Relaxed structures from a DFT study of N on O's site in a stack of amorphous HfO2 between TaN(001) electrodes

They can include metastable forms and reference structures, such as a clean host or a free molecule. Learned potentials proposed many of the starting structures, and made any amorphous part.

A periodic cell (Hf57N66O113Ta65), relaxed in r2SCAN:
301
Lattice="11.2093 0 0 0 11.2093 0 0.0931 0.4669 27.5963" pbc="T T T"
Ta 7.053 1.593 0.027
Ta 8.603 4.006 -0.001
N 10.98 4.519 0.036
Ta 8.23 8.52 0.043
Ta 2.988 0.713 0.141
Ta 4.705 3.132 0.119
Ta 6.349 5.617 0.064
N 8.421 6.268 0.062
Ta 10.533 6.929 0.064
N 5.791 8.031 0.137
Ta 0.999 9.316 0.073
Ta 9.775 10.892 0.071
N 0.714 0.248 0.186
N 9.308 1.938 0.202
Ta 0.345 2.366 0.219
Ta 1.966 4.809 0.162
Ta 3.563 7.516 0.207
Ta 5.382 10.397 0.178
N 7.591 10.627 0.175
N 3.285 9.744 0.251
Ta 1.586 7.187 2.04
Ta 2.324 2.91 2.123
N 8.882 4.2 2.086
Ta 3.967 5.47 2.077
N 7.957 8.317 2.063
Ta 4.98 1.143 2.163
Ta 6.716 3.672 2.16
N 6.185 5.832 2.175
N 10.599 6.715 2.247
Ta 10.132 8.897 2.192
N 9.657 11.197 2.228
N 2.711 0.787 2.267
Ta 9.161 2.122 2.311
N 0.186 2.321 2.339
N 4.513 3.316 2.3
Ta 8.385 6.233 2.259
N 1.207 9.245 2.294
N 5.535 10.165 2.272
Ta 0.586 0.085 2.398
N 7.135 1.462 2.414
N 1.842 5.06 2.429
N 3.694 7.672 2.414
Ta 5.859 7.988 2.433
Ta 3.349 9.876 2.447
Ta 7.667 10.465 2.38
Ta 10.952 4.537 2.458
N 4.193 5.329 4.311
Ta 7.961 8.481 4.288
Ta 2.852 0.554 4.417
N 4.934 1.169 4.374
Ta 0.148 2.578 4.438
N 6.72 3.783 4.374
Ta 8.938 4.136 4.375
Ta 6.257 6 4.376
Ta 10.505 6.613 4.43
N 1.507 7.208 4.38
Ta 9.839 10.931 4.425
N 9.257 1.868 4.513
N 2.372 2.87 4.479
Ta 1.036 9.429 4.5
Ta 5.34 10.225 4.465
N 0.701 0.446 4.576
Ta 2.074 5.112 4.619
N 8.39 6.301 4.593
Ta 3.764 7.465 4.566
N 10.138 8.762 4.56
N 7.568 10.638 4.639
Ta 7.074 1.569 4.675
Ta 4.606 3.263 4.659
N 11.115 4.639 4.729
N 5.822 8.135 4.718
N 3.209 9.588 4.651
N 8.011 8.391 6.351
N 2.945 0.816 6.58
Ta 5.084 1.258 6.65
N 0.146 2.324 6.624
N 8.77 4.26 6.586
Ta 4.027 5.536 6.64
N 6.257 5.793 6.622
N 0.972 9.155 6.615
Ta 9.197 2.094 6.697
Ta 6.71 3.586 6.673
N 1.862 4.86 6.699
N 10.63 6.704 6.657
Ta 1.63 7.039 6.684
N 3.693 7.77 6.735
N 5.359 10.242 6.689
N 9.743 11.046 6.656
Ta 0.793 0.189 6.771
N 7.242 1.304 6.807
N 4.432 3.396 6.816
Ta 3.092 9.889 6.784
Ta 2.271 2.779 6.928
Ta 5.93 8.03 6.878
Ta 10.911 4.506 6.981
Ta 8.394 6.397 6.978
Ta 10.023 8.835 6.967
Ta 7.596 10.362 7.018
Ta 2.762 0.743 8.824
N 4.933 1.048 8.843
Ta 1.979 5.177 8.821
N 4.128 5.46 8.849
N 1.596 7.237 8.826
Ta 0.986 9.304 8.803
Ta 7.016 1.704 8.886
N 9.259 1.95 8.861
Ta 0.212 2.512 8.869
N 6.781 3.82 8.863
Ta 8.995 4.116 8.929
Ta 6.252 5.989 8.872
Ta 10.537 6.811 8.92
Ta 3.931 7.645 8.879
Ta 5.44 10.037 8.901
Ta 9.793 11.034 8.857
N 0.635 0.329 8.984
Ta 4.693 3.227 8.989
N 3.196 9.752 8.983
N 2.433 2.955 9.14
N 11.126 4.717 9.24
Ta 7.998 8.465 9.218
N 7.572 10.689 9.171
N 8.436 6.272 9.267
N 10.094 8.916 9.317
N 5.954 8.032 9.66
O 1.117 9.279 10.846
O 6.849 1.416 10.871
O 1.992 5.191 10.932
O 3.012 0.749 10.95
O 0.283 2.553 10.992
O 9.148 4.136 10.975
O 6.371 5.779 10.991
O 3.668 7.722 10.977
O 5.068 10.169 11.013
O 9.714 11.201 11.019
N 4.625 3.125 11.054
O 10.452 6.833 11.073
Hf 7.75 10.794 11.324
Hf 2.446 3.021 11.371
Hf 8.363 5.946 11.511
Hf 3.003 9.78 11.458
Hf 11.133 4.687 11.646
Hf 10.466 8.998 11.572
Hf 5.725 7.668 11.745
Hf 4.993 1.082 11.785
Hf 10.834 1.331 12.545
Hf 2.779 6.406 12.49
Hf 5.322 4.199 12.796
O 4.724 6.171 12.782
O 7.508 7.335 12.841
O 0.049 10.554 12.803
O 6.424 11.221 12.829
O 2.456 8.368 12.96
O 1.795 1.883 13.062
O 3.171 4.297 13.081
O 7.316 4.294 13.106
O 9.642 5.467 13.116
O 3.386 10.739 13.245
O 8.932 1.692 13.251
O 0.965 5.739 13.301
O 8.646 10.001 13.281
O 10.808 3.333 13.444
O 4.967 2.208 13.526
O 10.592 8.172 13.499
O 5.313 8.603 13.621
Hf 1.54 3.767 14.121
Hf 8.895 3.705 14.152
Hf 7.612 0.485 14.33
Hf 7.285 8.431 14.51
O 0.164 0.93 14.644
Hf 10.783 6.49 14.621
Hf 3.529 8.873 14.593
Hf 10.485 9.949 14.595
Hf 2.363 0.661 14.705
O 3.042 6.932 15.013
O 5.319 4.335 15.054
O 1.667 9.917 15.109
O 7.032 2.088 15.336
O 2.798 2.697 15.393
O 6.586 10.156 15.352
O 4.209 0.433 15.584
O 9.363 5.312 15.586
O 9.092 11.329 15.647
Hf 4.87 2.422 15.664
O 9.039 8.696 15.7
O 0.775 4.991 15.753
O 6.699 7.074 15.767
O 0.58 7.598 16.029
O 9.429 2.779 16.059
Hf 10.856 1.262 16.545
Hf 6.001 5.469 16.544
O 10.925 10.324 16.631
Hf 2.19 6.189 16.706
O 3.616 9.285 16.702
O 1.687 0.887 16.918
Hf 5.45 10.583 17.015
Hf 1.311 9.226 17.093
O 4.137 5.715 17.202
O 5.741 1.418 17.289
O 7.065 3.878 17.3
Hf 10.146 4.502 17.296
Hf 7.796 1.846 17.368
O 0.358 3.025 17.43
Hf 9.053 9.788 17.474
O 7.389 10.925 17.745
O 4.125 3.09 17.951
O 9.582 0.712 18.072
O 2.226 7.613 18.07
Hf 2.1 2.443 18.211
O 5.635 8.868 18.267
O 8.813 5.597 18.445
O 11.252 5.916 18.466
O 10.78 8.731 18.528
O 9.221 3.136 18.646
O 2.254 4.7 18.576
O 6.18 5.791 18.745
O 8.212 8.303 18.653
O 4.338 11.048 18.723
Hf 3.702 8.938 18.893
O 1.902 9.998 18.945
Hf 4.232 5.036 19.228
Hf 4.956 1.626 19.307
O 6.932 2.276 19.331
Hf 7.514 4.299 19.358
Hf 9.727 7.165 19.397
O 0.786 1.598 19.596
O 4.201 7.107 19.616
Hf 6.441 7.704 19.727
Hf 9.988 1.582 19.908
O 3.108 2.184 20.099
Hf 1.271 5.655 20.135
O 10.396 10.803 20.362
Hf 0.774 9.623 20.505
O 5.443 3.932 20.618
O 8.375 0.721 20.776
O 8.003 6.654 20.771
O 1.657 7.647 20.878
O 0.752 3.927 20.975
O 3.187 5.342 21.036
O 10.615 6.007 21.03
O 4.198 9.219 20.964
O 7.069 9.268 21.009
O 5.526 0.844 21.096
O 8.416 3.56 21.071
O 10.219 8.528 21.106
Hf 1.581 1.967 21.521
O 5.615 6.867 21.524
Hf 8.858 10.165 21.658
Hf 7.151 1.897 21.811
O 10.657 2.045 21.829
Hf 3.56 7.401 21.838
O 1.678 10.962 21.769
Hf 10.109 4.189 22.027
Hf 5.585 10.244 22.135
Hf 4.584 4.254 22.54
Hf 7.232 6.89 22.701
O 2.897 3.07 22.795
Hf 10.45 7.312 22.757
O 7.169 11.277 22.897
O 9.162 5.764 23.151
O 8.704 8.447 23.179
O 9.849 11.052 23.191
O 5.837 2.597 23.275
O 6.488 5.059 23.335
O 2.641 8.662 23.317
O 8.683 2.687 23.413
O 3.897 6.019 23.379
O 5.92 8.548 23.447
O 4.228 11.127 23.424
O 11.182 3.766 23.645
O 0.782 6.366 23.625
O 1.212 1.343 23.662
Hf 2.32 10.698 23.808
O 11.213 8.876 23.881
Hf 10.384 1.688 24.041
Hf 7.392 3.756 24.698
Hf 2.273 2.914 24.817
Hf 9.567 9.751 24.816
Hf 5.25 1.206 24.889
O 4.229 3.76 24.905
Hf 1.511 7.87 25.007
Hf 11.081 5.043 25.259
O 3.079 1.163 25.373
Hf 4.195 5.769 25.402
O 7.119 1.882 25.493
Hf 5.837 8.598 25.471
O 9.85 0.483 25.606
O 9.118 4.443 25.568
O 2.015 5.191 25.578
O 6.116 6.549 25.557
O 3.721 7.827 25.612
O 7.838 8.995 25.63
O 1.664 9.875 25.564
O 0.384 2.849 25.748
O 10.764 6.995 25.659
O 5.51 10.574 25.689
N 6.662 4.135 26.684
N 10.344 9.38 26.725
N 5.036 1.639 26.918
N 1.602 7.523 27.345
N 2.613 3.238 27.393
N 4.226 5.775 27.508
